Relaxed structures: Fm-3m AgCl(110) on R-3 CaSnO3(01-12)

3 cells of AgCl(110) on 2 of CaSnO3(01-12), with [001] along [2-1-10]; the film is strained by +2.7% and +0.0% in the plane and −2.5% along its normal. The learned potential PET-MAD placed the film on the substrate, for up to three pairs of terminations. DFT then relaxed up to 6 Å on each side of the interface, with the rest of the substrate held and the rest of the film rigid, and the same atoms of each slab alone.

The interface (36 Ag, 20 Ca, 36 Cl, 60 O and 20 Sn atoms), relaxed in r2SCAN+rVV10:
172
Lattice="5.5036 0 0 0 11.9917 0 0 0 56" pbc="T T F"
O 0.618 4.533 7.182
O 0.618 10.529 7.182
O 1.688 1.416 7.457
Ca 2.605 3.558 7.462
O 1.688 7.412 7.457
Ca 2.605 9.554 7.462
Sn 0.044 0.306 7.833
Sn 0.044 6.302 7.833
O 4.342 1.908 8.257
O 4.342 7.904 8.257
O 3.803 5.287 8.515
O 3.803 11.283 8.515
Sn 2.728 0.902 9.214
Sn 2.728 6.898 9.214
Ca 5.462 3.626 9.329
Ca 5.462 9.621 9.329
O 0.954 5.937 9.644
O 0.954 11.932 9.644
O 2.104 2.862 9.765
O 2.104 8.858 9.765
O 3.431 0.979 11.152
O 3.431 6.974 11.152
O 4.548 3.858 11.432
O 4.548 9.854 11.432
Ca 5.483 0.103 11.635
Ca 5.483 6.099 11.635
Sn 2.749 2.901 11.713
Sn 2.749 8.897 11.713
O 1.628 4.468 12.41
O 1.628 10.464 12.41
O 1.124 1.834 12.585
O 1.124 7.83 12.585
Sn 0 3.411 13.272
Sn 0 9.407 13.272
Ca 2.752 0.2 13.405
Ca 2.752 6.196 13.405
O 3.713 2.445 13.564
O 3.713 8.441 13.564
O 4.838 5.351 13.822
O 4.838 11.347 13.822
O 0.666 3.477 15.215
O 0.666 9.473 15.215
O 1.79 0.387 15.473
O 1.79 6.383 15.473
Ca 2.752 2.633 15.632
Ca 2.752 8.628 15.632
Sn 0 5.417 15.765
Sn 0 11.413 15.765
O 4.379 0.999 16.452
O 4.379 6.994 16.452
O 3.876 4.36 16.627
O 3.876 10.355 16.627
Sn 2.752 5.937 17.314
Sn 2.752 11.932 17.314
Ca 0 2.726 17.447
Ca 0 8.721 17.447
O 0.962 4.971 17.605
O 0.962 10.967 17.605
O 2.086 1.881 17.864
O 2.086 7.877 17.864
O 3.418 0.007 19.256
O 3.418 6.003 19.256
O 4.542 2.913 19.515
O 4.542 8.909 19.515
Ca 0 5.158 19.674
Ca 0 11.154 19.674
Sn 2.752 1.947 19.807
Sn 2.752 7.943 19.807
O 1.628 3.524 20.494
O 1.628 9.52 20.494
O 1.124 0.89 20.669
O 1.124 6.886 20.669
Sn 0.003 2.465 21.362
Sn 5.5 8.453 21.354
Ca 2.782 11.241 21.431
Ca 2.766 5.249 21.468
O 3.716 1.502 21.638
O 3.701 7.5 21.652
O 4.845 4.402 21.919
O 4.835 10.379 21.921
O 0.658 2.516 23.313
O 0.645 8.484 23.291
O 1.809 11.403 23.43
O 1.811 5.394 23.508
Ca 2.75 1.717 23.703
Ca 2.745 7.703 23.745
Sn 0.041 10.445 23.849
Sn 0.021 4.452 23.863
O 4.436 0.06 24.506
O 4.423 6.046 24.582
O 3.894 3.418 24.696
O 3.921 9.432 24.773
Sn 2.747 11.039 25.225
Sn 2.761 5.009 25.328
Ca 0.037 7.808 25.568
O 1.129 9.909 25.597
Ca 0.016 1.795 25.661
O 1.037 3.968 25.695
O 2.081 0.821 25.856
O 2.053 6.805 25.924
Cl 3.693 4.311 27.707
Ag 2.25 8.213 27.704
Ag 0.768 4.889 27.836
Cl 4.708 0.237 27.882
Ag 2.02 0.608 28.12
Cl 4.831 8.274 28.137
Cl 2.036 10.249 29.489
Ag 3.996 2.266 29.586
Cl 1.248 2.513 29.708
Ag 4.348 6.225 29.72
Cl 1.63 6.32 29.814
Ag 4.881 10.348 29.902
Ag 1.426 0.288 31.41
Cl 4.188 4.279 31.536
Ag 1.482 8.43 31.527
Cl 4.184 0.367 31.596
Ag 1.435 4.352 31.688
Cl 4.258 8.317 31.669
Cl 1.452 2.34 33.48
Ag 4.203 2.34 33.48
Cl 1.452 6.338 33.48
Ag 4.203 6.338 33.48
Cl 1.452 10.335 33.48
Ag 4.203 10.335 33.48
Ag 1.452 0.342 35.377
Cl 4.203 0.342 35.377
Ag 1.452 4.339 35.377
Cl 4.203 4.339 35.377
Ag 1.452 8.336 35.377
Cl 4.203 8.336 35.377
Cl 1.452 2.34 37.274
Ag 4.203 2.34 37.274
Cl 1.452 6.338 37.274
Ag 4.203 6.338 37.274
Cl 1.452 10.335 37.274
Ag 4.203 10.335 37.274
Ag 1.452 0.342 39.171
Cl 4.203 0.342 39.171
Ag 1.452 4.339 39.171
Cl 4.203 4.339 39.171
Ag 1.452 8.336 39.171
Cl 4.203 8.336 39.171
Cl 1.452 2.34 41.068
Ag 4.203 2.34 41.068
Cl 1.452 6.338 41.068
Ag 4.203 6.338 41.068
Cl 1.452 10.335 41.068
Ag 4.203 10.335 41.068
Ag 1.452 0.342 42.965
Cl 4.203 0.342 42.965
Ag 1.452 4.339 42.965
Cl 4.203 4.339 42.965
Ag 1.452 8.336 42.965
Cl 4.203 8.336 42.965
Ag 4.189 2.333 44.815
Ag 4.189 6.33 44.815
Ag 4.189 10.328 44.815
Cl 1.45 2.342 44.905
Cl 1.45 6.339 44.905
Cl 1.45 10.337 44.905
Cl 4.224 0.337 46.713
Cl 4.224 4.334 46.713
Cl 4.224 8.331 46.713
Ag 1.475 0.334 46.952
Ag 1.475 4.331 46.952
Ag 1.475 8.328 46.952
Ag 4.249 2.33 48.437
Ag 4.249 6.328 48.437
Ag 4.249 10.325 48.437
Cl 1.486 2.336 48.782
Cl 1.486 6.333 48.782
Cl 1.486 10.331 48.782

The strained slab of Fm-3m AgCl(110) alone (36 Ag and 36 Cl atoms), relaxed in r2SCAN+rVV10:
72
Lattice="5.5036 0 0 0 11.9917 0 0 0 34.56" pbc="T T F"
Cl 3.708 0.368 6.741
Cl 4.762 4.332 6.764
Cl 3.713 8.303 6.758
Ag 0.682 0.345 7.303
Ag 2.276 4.323 7.333
Ag 0.682 8.319 7.33
Ag 4.222 2.339 8.529
Ag 4.226 6.321 8.533
Ag 4.151 10.337 8.495
Cl 1.444 10.338 8.83
Cl 1.468 2.33 8.854
Cl 1.477 6.328 8.855
Cl 4.237 0.34 10.605
Cl 4.178 4.341 10.615
Cl 4.239 8.345 10.608
Ag 1.495 0.338 10.735
Ag 1.413 4.336 10.733
Ag 1.497 8.34 10.728
Cl 1.463 2.345 12.566
Ag 4.215 2.345 12.566
Cl 1.463 6.342 12.566
Ag 4.215 6.342 12.566
Cl 1.463 10.339 12.566
Ag 4.215 10.339 12.566
Ag 1.463 0.346 14.463
Cl 4.215 0.346 14.463
Ag 1.463 4.343 14.463
Cl 4.215 4.343 14.463
Ag 1.463 8.341 14.463
Cl 4.215 8.341 14.463
Cl 1.463 2.345 16.36
Ag 4.215 2.345 16.36
Cl 1.463 6.342 16.36
Ag 4.215 6.342 16.36
Cl 1.463 10.339 16.36
Ag 4.215 10.339 16.36
Ag 1.463 0.346 18.256
Cl 4.215 0.346 18.256
Ag 1.463 4.343 18.256
Cl 4.215 4.343 18.256
Ag 1.463 8.341 18.256
Cl 4.215 8.341 18.256
Cl 1.463 2.345 20.154
Ag 4.215 2.345 20.154
Cl 1.463 6.342 20.154
Ag 4.215 6.342 20.154
Cl 1.463 10.339 20.154
Ag 4.215 10.339 20.154
Ag 1.463 0.346 22.05
Cl 4.215 0.346 22.05
Ag 1.463 4.343 22.05
Cl 4.215 4.343 22.05
Ag 1.463 8.341 22.05
Cl 4.215 8.341 22.05
Ag 4.2 2.337 23.901
Ag 4.2 6.335 23.901
Ag 4.2 10.332 23.901
Cl 1.461 2.346 23.991
Cl 1.461 6.344 23.991
Cl 1.461 10.341 23.991
Cl 4.236 0.341 25.799
Cl 4.236 4.338 25.799
Cl 4.236 8.335 25.799
Ag 1.486 0.338 26.037
Ag 1.486 4.335 26.037
Ag 1.486 8.332 26.037
Ag 4.26 2.335 27.523
Ag 4.26 6.332 27.523
Ag 4.26 10.329 27.523
Cl 1.497 2.34 27.868
Cl 1.497 6.338 27.868
Cl 1.497 10.335 27.868
